Relaxed structures from a DFT study of these cases:
- a 2-atom Mn cluster on monolayer WSe2
- a single Mn adatom on monolayer WSe2
- a 3-atom Mn cluster on monolayer WSe2
- a 4-atom Mn cluster on monolayer WSe2
- a 5-atom Mn cluster on monolayer WSe2
- a 6-atom Mn cluster on monolayer WSe2

They can include metastable forms and reference structures, such as a clean host or a free molecule. Learned potentials proposed many of the starting structures, and made any amorphous part.

A slab (Mn6Se32W16), relaxed in r2SCAN+rVV10:
54
Lattice="13.1976 0 0 6.5988 11.4295 0 0 0 21.8" pbc="T T F"
Se 4.947 0.947 1.993
Se 1.649 0.958 1.97
Se 8.255 0.952 2.009
Se 11.542 0.963 1.994
Se 3.295 3.811 1.978
Se 6.602 3.796 1.973
Se 9.899 3.819 2.015
Se 13.191 3.811 1.989
Se 4.938 6.674 1.966
Se 8.262 6.664 2.007
Se 11.543 6.666 2.012
Se 14.838 6.67 1.99
Se 6.605 9.521 2.003
Se 9.903 9.526 1.999
Se 13.199 9.521 2.002
Se 16.509 9.52 2.013
W 13.205 0.025 3.643
W 1.648 2.854 3.648
W 4.944 2.862 3.646
W 6.568 5.706 3.626
W 16.489 5.714 3.642
W 3.276 0.014 3.654
W 9.913 0.003 3.674
W 8.237 2.863 3.666
W 11.56 2.861 3.668
W 9.909 5.711 3.682
W 13.204 5.704 3.663
W 4.966 8.546 3.666
W 8.252 8.577 3.661
W 11.549 8.577 3.668
W 14.848 8.564 3.668
W 13.196 11.427 3.664
Se 8.246 0.949 5.331
Se 1.645 0.965 5.331
Se 4.94 0.963 5.317
Se 11.564 0.954 5.336
Se 3.293 3.806 5.313
Se 6.579 3.814 5.327
Se 13.212 3.805 5.333
Se 4.95 6.628 5.342
Se 14.856 6.659 5.33
Se 13.207 9.531 5.335
Se 16.509 9.513 5.34
Se 9.909 9.552 5.347
Se 9.899 3.777 5.356
Se 8.159 6.652 5.373
Se 11.591 6.683 5.354
Se 6.619 9.555 5.39
Mn 9.94 5.764 7.157
Mn 8.279 8.582 7.202
Mn 5.483 8.283 7.419
Mn 7.341 6.298 7.848
Mn 9.224 6.998 9.419
Mn 7.105 8.624 9.489

A slab (Mn6Se32W16), relaxed in PBEsol:
54
Lattice="13.0828 0 0 6.5414 11.33 0 0 0 21.6103" pbc="T T F"
Se 4.909 0.911 1.942
Se 6.561 3.749 1.945
Se 3.256 3.78 1.908
Se 4.87 6.645 1.928
Se 8.204 6.616 1.894
Se 11.458 6.622 1.942
Se 9.814 9.44 1.947
Se 1.633 0.932 1.95
Se 11.441 0.934 1.96
Se 8.185 0.953 1.999
Se 9.811 3.768 1.961
Se 13.07 3.774 1.95
Se 14.709 6.628 1.957
Se 6.531 9.435 1.986
Se 13.098 9.451 1.986
Se 16.362 9.455 2.008
W 6.546 5.709 3.533
W 13.077 0.02 3.638
W 1.641 2.835 3.605
W 4.868 2.806 3.581
W 11.445 2.811 3.631
W 16.343 5.649 3.609
W 9.813 5.678 3.603
W 13.077 5.665 3.624
W 8.197 8.465 3.611
W 11.44 8.499 3.633
W 9.809 11.322 3.63
W 6.532 0.019 3.657
W 9.832 0.028 3.67
W 8.205 2.838 3.661
W 4.907 8.48 3.662
W 14.725 8.49 3.659
Se 6.467 3.83 5.24
Se 1.644 0.963 5.298
Se 4.891 0.969 5.316
Se 11.463 0.958 5.344
Se 3.272 3.767 5.296
Se 13.095 3.772 5.289
Se 4.914 6.509 5.336
Se 8.154 6.549 5.303
Se 11.445 6.611 5.299
Se 14.719 6.585 5.309
Se 9.804 9.428 5.315
Se 13.069 9.439 5.318
Se 6.598 9.46 5.327
Se 8.161 0.942 5.391
Se 9.868 3.84 5.353
Se 16.339 9.458 5.363
Mn 8.138 3.005 6.831
Mn 5.018 8.458 6.849
Mn 7.509 7.906 7.448
Mn 5.808 3.769 7.653
Mn 7.813 5.422 7.776
Mn 5.611 6.207 7.762

A slab (Mn6Se32W16), relaxed in rev-vdW-DF2:
54
Lattice="13.2181 0 0 6.609 11.4472 0 0 0 21.8338" pbc="T T F"
Se 8.283 6.681 1.932
Se 1.651 0.946 1.983
Se 4.957 0.932 1.976
Se 11.563 0.946 1.989
Se 8.268 0.957 2.009
Se 3.292 3.819 1.953
Se 6.62 3.801 1.981
Se 9.919 3.811 1.982
Se 13.211 3.812 1.983
Se 4.928 6.703 1.962
Se 11.573 6.686 1.978
Se 14.865 6.688 1.992
Se 6.601 9.532 2.014
Se 9.915 9.538 1.977
Se 13.228 9.545 2.008
Se 16.529 9.548 2.023
W 4.922 2.842 3.635
W 9.909 5.731 3.647
W 6.613 5.774 3.593
W 6.602 0.015 3.686
W 9.927 0.022 3.694
W 13.216 0.018 3.675
W 11.565 2.847 3.669
W 1.657 2.863 3.653
W 8.292 2.861 3.679
W 3.302 5.709 3.659
W 13.213 5.72 3.666
W 4.952 8.565 3.692
W 8.282 8.553 3.651
W 11.559 8.588 3.67
W 14.874 8.581 3.689
W 9.909 11.44 3.667
Se 13.226 3.812 5.344
Se 6.564 3.856 5.299
Se 11.562 6.678 5.346
Se 1.66 0.966 5.351
Se 4.944 0.969 5.361
Se 8.25 0.958 5.41
Se 11.578 0.964 5.38
Se 3.306 3.808 5.352
Se 9.947 3.858 5.38
Se 4.967 6.61 5.393
Se 8.243 6.639 5.358
Se 14.87 6.66 5.356
Se 6.653 9.549 5.369
Se 9.907 9.528 5.358
Se 13.206 9.539 5.361
Se 16.509 9.554 5.392
Mn 8.23 3.033 7.079
Mn 5.063 8.592 7.078
Mn 7.613 7.969 7.683
Mn 5.8 3.817 7.778
Mn 5.632 6.292 7.909
Mn 7.861 5.458 8.006

A slab (Mn6Se32W16), relaxed in PBEsol:
54
Lattice="13.0828 0 0 6.5414 11.33 0 0 0 21.6103" pbc="T T F"
Se 4.897 0.925 1.948
Se 6.546 3.735 1.915
Se 3.255 3.774 1.936
Se 4.858 6.632 1.883
Se 14.703 6.611 1.948
Se 1.632 0.943 1.953
Se 8.194 0.946 1.97
Se 11.452 0.956 1.979
Se 9.82 3.791 1.986
Se 13.075 3.772 1.956
Se 8.19 6.601 1.973
Se 11.456 6.616 1.953
Se 6.566 9.44 1.988
Se 9.81 9.437 1.955
Se 13.086 9.445 1.962
Se 16.368 9.453 1.966
W 6.442 5.645 3.543
W 0.019 0.023 3.646
W 3.249 -0.001 3.629
W 6.543 0.007 3.629
W 4.895 2.826 3.602
W 8.17 2.839 3.639
W 14.715 2.833 3.628
W 9.862 5.679 3.65
W 13.082 5.653 3.632
W 16.352 5.671 3.604
W 4.911 8.463 3.62
W 8.208 8.497 3.641
W 11.44 8.494 3.631
W 14.728 8.495 3.629
W 9.825 0.003 3.654
W 11.462 2.849 3.654
Se 8.035 6.494 5.239
Se 8.172 0.945 5.314
Se 1.648 0.957 5.324
Se 4.899 0.954 5.292
Se 11.459 0.954 5.326
Se 3.272 3.779 5.283
Se 6.507 3.786 5.275
Se 13.101 3.781 5.324
Se 4.901 6.588 5.32
Se 14.731 6.602 5.295
Se 16.371 9.424 5.315
Se 13.1 9.452 5.295
Se 9.805 3.776 5.357
Se 11.53 6.666 5.361
Se 6.535 9.479 5.388
Se 9.855 9.462 5.367
Mn 8.209 8.332 6.619
Mn 9.754 5.979 6.779
Mn 5.783 8.179 7.408
Mn 7.432 6.42 7.625
Mn 7.859 8.775 8.737
Mn 9.334 6.808 8.921

A slab (Mn6Se32W16), relaxed in rev-vdW-DF2:
54
Lattice="13.2181 0 0 6.609 11.4472 0 0 0 21.8338" pbc="T T F"
Se 6.611 3.782 1.947
Se 4.919 6.696 1.92
Se 4.952 0.94 1.971
Se 1.641 0.953 1.982
Se 8.281 0.961 2.002
Se 11.573 0.963 2.013
Se 3.29 3.807 1.964
Se 9.924 3.831 2.018
Se 13.209 3.806 1.989
Se 8.266 6.678 2.005
Se 11.567 6.679 1.98
Se 14.855 6.678 1.972
Se 6.637 9.535 2.031
Se 9.914 9.537 1.981
Se 13.226 9.544 1.981
Se 16.54 9.55 1.993
W 4.949 2.856 3.64
W 6.516 5.7 3.596
W 16.52 5.725 3.636
W 0.017 0.02 3.693
W 3.285 0.009 3.657
W 6.611 0.007 3.662
W 9.928 0.001 3.691
W 1.651 2.858 3.668
W 8.254 2.877 3.678
W 11.578 2.873 3.697
W 9.948 5.743 3.687
W 13.219 5.711 3.664
W 4.959 8.55 3.666
W 8.303 8.588 3.688
W 11.566 8.58 3.658
W 14.88 8.583 3.66
Se 4.952 0.964 5.334
Se 3.308 3.82 5.329
Se 6.573 3.818 5.329
Se 8.122 6.578 5.31
Se 14.883 6.669 5.335
Se 13.238 9.548 5.337
Se 1.667 0.962 5.374
Se 8.257 0.958 5.355
Se 11.573 0.959 5.38
Se 9.907 3.826 5.398
Se 13.237 3.82 5.368
Se 4.939 6.655 5.355
Se 11.634 6.726 5.389
Se 16.534 9.523 5.358
Se 6.583 9.556 5.446
Se 9.981 9.575 5.391
Mn 8.37 8.446 6.717
Mn 9.814 6.156 6.965
Mn 7.468 6.729 7.869
Mn 6.15 8.816 7.884
Mn 8.488 9.239 8.777
Mn 9.447 7.007 9.144
